Relaxed surfaces of CLu2 (R-3m)

Miller indices refer to the conventional cell with roughly a = 3.5 Å, c = 17.6 Å. A slab's termination, or an adsorbate's site, needn't be the most stable one. Unless it was free, the lattice is the bulk crystal's, which may come from another functional.

A (10-14) slab (3 C and 6 Lu atoms), relaxed in RPBE:
9
Lattice="3.4862 0 0 0 7.0724 0 0 0 20.3616" pbc="T T F"
Lu 0 3.702 7.577
C 1.743 5.254 7.793
Lu 0 6.92 7.792
C 0 0 10.181
Lu 1.743 1.688 10.211
Lu 1.743 5.384 10.151
Lu 0 0.152 12.57
C 1.743 1.819 12.569
Lu 0 3.371 12.785

A (10-14) slab with H added as an adsorbate (6 C, 1 H and 12 Lu atoms), relaxed in RPBE with the first 12 atoms held:
19
Lattice="6.9724 0 0 0 7.0724 0 0 0 20.3616" pbc="T T F"
Lu 0 3.702 6.327
Lu 3.486 3.702 6.327
C 1.743 5.254 6.543
C 5.229 5.254 6.543
Lu 0 6.92 6.542
Lu 3.486 6.92 6.542
C 0 0 8.931
C 3.486 0 8.931
Lu 1.743 5.384 8.901
Lu 5.229 5.384 8.901
Lu 1.743 1.688 8.961
Lu 5.229 1.688 8.961
Lu 3.491 0.151 11.295
Lu 6.967 0.15 11.295
C 1.743 1.843 11.333
C 5.229 1.826 11.322
H 1.744 5.44 11.342
Lu 3.515 3.363 11.5
Lu 6.944 3.363 11.5

A (10-14) slab with H added as an adsorbate (6 C, 1 H and 12 Lu atoms), relaxed in RPBE with the first 12 atoms held:
19
Lattice="6.9724 0 0 0 7.0724 0 0 0 20.3616" pbc="T T F"
Lu 0 3.702 6.327
Lu 3.486 3.702 6.327
C 1.743 5.254 6.543
C 5.229 5.254 6.543
Lu 0 6.92 6.542
Lu 3.486 6.92 6.542
C 0 0 8.931
C 3.486 0 8.931
Lu 1.743 5.384 8.901
Lu 5.229 5.384 8.901
Lu 1.743 1.688 8.961
Lu 5.229 1.688 8.961
Lu 3.531 0.089 11.28
Lu 6.927 0.089 11.28
C 5.229 1.815 11.33
C 1.743 1.786 11.391
Lu 3.545 3.415 11.451
Lu 6.913 3.414 11.452
H 1.744 1.846 12.526
